Relaxed structures: In(101) on TaN(001) (rock salt structure)

The metal film is strained to fit the substrate, and the learned potential PET-MAD placed it. DFT then relaxed the substrate's upper half and the film's two nearest planes, with the rest of the film rigid.

The substrate's slab alone (40 N and 40 Ta atoms), relaxed in r2SCAN+rVV10:
80
Lattice="3.1021 6.2042 0 -12.4084 6.2042 0 0 0 28.7946" pbc="T T F"
N -1.56 1.561 5.5
N -7.764 4.663 5.5
N -4.662 4.663 5.5
N -1.56 4.663 5.5
N 1.542 4.663 5.5
N -10.866 7.765 5.5
N -7.764 7.765 5.5
N -4.662 7.765 5.5
N -1.56 7.765 5.5
N -7.764 10.867 5.5
Ta -0.009 0.009 5.83
Ta -6.213 3.111 5.83
Ta -3.111 3.111 5.83
Ta -0.009 3.111 5.83
Ta -9.315 6.213 5.83
Ta -6.213 6.213 5.83
Ta -3.111 6.213 5.83
Ta -0.009 6.213 5.83
Ta -9.315 9.315 5.83
Ta -6.213 9.315 5.83
N 0 0 7.877
Ta -1.551 1.551 7.877
N -6.204 3.102 7.877
N -3.102 3.102 7.877
N 0 3.102 7.877
Ta -7.755 4.653 7.877
Ta -4.653 4.653 7.877
Ta -1.551 4.653 7.877
Ta 1.551 4.653 7.877
N -9.306 6.204 7.877
N -6.204 6.204 7.877
N -3.102 6.204 7.877
N 0 6.204 7.877
Ta -10.857 7.755 7.877
Ta -7.755 7.755 7.877
Ta -4.653 7.755 7.877
Ta -1.551 7.755 7.877
N -9.306 9.306 7.877
N -6.204 9.306 7.877
Ta -7.755 10.857 7.877
N -1.645 7.91 10.043
N -7.664 10.707 10.045
N -1.502 1.476 10.084
N -1.531 4.571 10.052
N -7.912 4.715 10.058
N -4.543 4.695 10.056
N 1.498 4.729 10.085
Ta -9.48 6.218 10.142
Ta -2.931 6.196 10.141
N -7.869 7.718 10.056
N -4.502 7.696 10.057
N -10.883 7.844 10.052
Ta -3.083 3.049 10.242
Ta -6.246 3.268 10.211
Ta -12.294 6.152 10.169
Ta -6.207 6.206 10.158
Ta -0.117 6.26 10.173
Ta -6.166 9.144 10.216
Ta -9.328 9.363 10.241
Ta -0.004 3.104 10.273
Ta -1.469 7.786 12.147
Ta -7.837 10.826 12.149
Ta -1.537 1.623 12.184
Ta -7.7 4.598 12.152
Ta -4.714 4.595 12.155
Ta -1.503 4.583 12.18
Ta 1.54 4.584 12.184
Ta -10.902 7.828 12.179
Ta -7.697 7.814 12.157
Ta -4.711 7.816 12.155
N -9.313 6.205 12.273
N -3.098 6.206 12.268
N 0.036 6.201 12.428
N 3.067 6.209 12.426
N -6.204 6.205 12.482
N -3.091 9.234 12.545
N -3.098 3.15 12.582
N -9.311 9.26 12.585
N -6.217 9.382 12.551
N 0.001 3.103 12.694

The strained film alone (40 In atoms), relaxed in r2SCAN+rVV10:
40
Lattice="3.1021 6.2042 0 -12.4084 6.2042 0 0 0 28.7946" pbc="T T F"
In -1.879 4.524 15.178
In -4.887 4.855 15.19
In 1.139 4.569 15.27
In -7.999 4.805 15.33
In -7.564 7.87 15.309
In -4.533 7.924 15.287
In -1.326 1.393 15.377
In -10.595 7.772 15.356
In -8.117 10.936 15.381
In -1.438 7.82 15.462
In -6.645 6.46 17.942
In 0.441 2.309 18.007
In -4.928 3.906 18.038
In 2.17 5.447 18.02
In -9.977 5.979 18.012
In -3.366 6.921 17.962
In -8.598 9.042 18.03
In -5.183 9.551 18.038
In -2.866 1.687 18.073
In -1.201 4.837 18.064
In -1.384 2.803 20.543
In -6.658 4.664 20.543
In -3.246 5.285 20.543
In 0.167 5.905 20.543
In -11.932 6.525 20.543
In -8.519 7.146 20.543
In -5.107 7.766 20.543
In -1.695 8.387 20.543
In -10.381 9.627 20.543
In -6.968 10.248 20.543
In -1.442 0.821 23.242
In -3.303 3.303 23.242
In 0.109 3.923 23.242
In -8.577 5.164 23.242
In -5.164 5.784 23.242
In -1.752 6.405 23.242
In -10.438 7.646 23.242
In -7.026 8.266 23.242
In -3.613 8.887 23.242
In -8.887 10.748 23.242

The substrate's slab alone (40 N and 40 Ta atoms), relaxed in r2SCAN+rVV10:
80
Lattice="3.1021 6.2042 0 -12.4084 6.2042 0 0 0 28.7946" pbc="T T F"
N -1.56 1.561 5.5
N -7.764 4.663 5.5
N -4.662 4.663 5.5
N -1.56 4.663 5.5
N 1.542 4.663 5.5
N -10.866 7.765 5.5
N -7.764 7.765 5.5
N -4.662 7.765 5.5
N -1.56 7.765 5.5
N -7.764 10.867 5.5
Ta -0.009 0.009 5.83
Ta -6.213 3.111 5.83
Ta -3.111 3.111 5.83
Ta -0.009 3.111 5.83
Ta -9.315 6.213 5.83
Ta -6.213 6.213 5.83
Ta -3.111 6.213 5.83
Ta -0.009 6.213 5.83
Ta -9.315 9.315 5.83
Ta -6.213 9.315 5.83
N 0 0 7.877
Ta -1.551 1.551 7.877
N -6.204 3.102 7.877
N -3.102 3.102 7.877
N 0 3.102 7.877
Ta -7.755 4.653 7.877
Ta -4.653 4.653 7.877
Ta -1.551 4.653 7.877
Ta 1.551 4.653 7.877
N -9.306 6.204 7.877
N -6.204 6.204 7.877
N -3.102 6.204 7.877
N 0 6.204 7.877
Ta -10.857 7.755 7.877
Ta -7.755 7.755 7.877
Ta -4.653 7.755 7.877
Ta -1.551 7.755 7.877
N -9.306 9.306 7.877
N -6.204 9.306 7.877
Ta -7.755 10.857 7.877
N -1.547 1.559 10.061
N -7.751 4.661 10.061
N -4.649 4.661 10.061
N -1.547 4.661 10.061
N 1.555 4.661 10.061
N -10.853 7.763 10.061
N -7.751 7.763 10.061
N -4.649 7.763 10.061
N -1.547 7.763 10.061
N -7.751 10.865 10.061
Ta 0.003 0.007 10.219
Ta -6.202 3.109 10.219
Ta -3.099 3.109 10.219
Ta 0.003 3.109 10.219
Ta -9.304 6.211 10.219
Ta -6.201 6.211 10.219
Ta -3.099 6.211 10.219
Ta 0.003 6.211 10.219
Ta -9.304 9.313 10.219
Ta -6.202 9.313 10.219
Ta -1.554 1.55 12.171
Ta -7.758 4.652 12.171
Ta -4.656 4.652 12.171
Ta -1.554 4.652 12.171
Ta 1.548 4.652 12.171
Ta -10.861 7.754 12.171
Ta -7.758 7.755 12.171
Ta -4.656 7.755 12.171
Ta -1.554 7.754 12.171
Ta -7.758 10.857 12.171
N -0.001 0 12.527
N -6.205 3.102 12.527
N -3.103 3.102 12.527
N -0.001 3.102 12.527
N -9.308 6.204 12.527
N -6.205 6.204 12.527
N -3.103 6.204 12.527
N -0.001 6.204 12.527
N -9.308 9.306 12.527
N -6.205 9.306 12.527

The strained film alone (40 In atoms), relaxed in r2SCAN+rVV10:
40
Lattice="3.1021 6.2042 0 -12.4084 6.2042 0 0 0 28.7946" pbc="T T F"
In -0.355 1.8 14.961
In -5.628 3.661 14.961
In -2.216 4.282 14.961
In 1.196 4.902 14.961
In -10.902 5.522 14.961
In -7.489 6.143 14.961
In -4.077 6.763 14.961
In -0.665 7.384 14.961
In -9.351 8.625 14.961
In -5.938 9.245 14.961
In -2.344 2.218 17.607
In 1.069 2.838 17.607
In -7.617 4.079 17.607
In -4.205 4.7 17.607
In -0.793 5.32 17.607
In 2.62 5.94 17.607
In -9.479 6.561 17.607
In -6.066 7.181 17.607
In -2.654 7.802 17.607
In -7.928 9.663 17.607
In -4.213 2.769 20.133
In -0.801 3.39 20.133
In -6.074 5.251 20.133
In -2.662 5.871 20.133
In 0.75 6.492 20.133
In -11.348 7.112 20.133
In -7.936 7.733 20.133
In -4.523 8.353 20.133
In -9.797 10.214 20.133
In -6.385 10.835 20.133
In -0.858 1.408 22.832
In -6.132 3.269 22.832
In -2.719 3.89 22.832
In 0.693 4.51 22.832
In -7.993 5.751 22.832
In -4.581 6.371 22.832
In -1.168 6.992 22.832
In -9.854 8.232 22.832
In -6.442 8.853 22.832
In -8.303 11.335 22.832
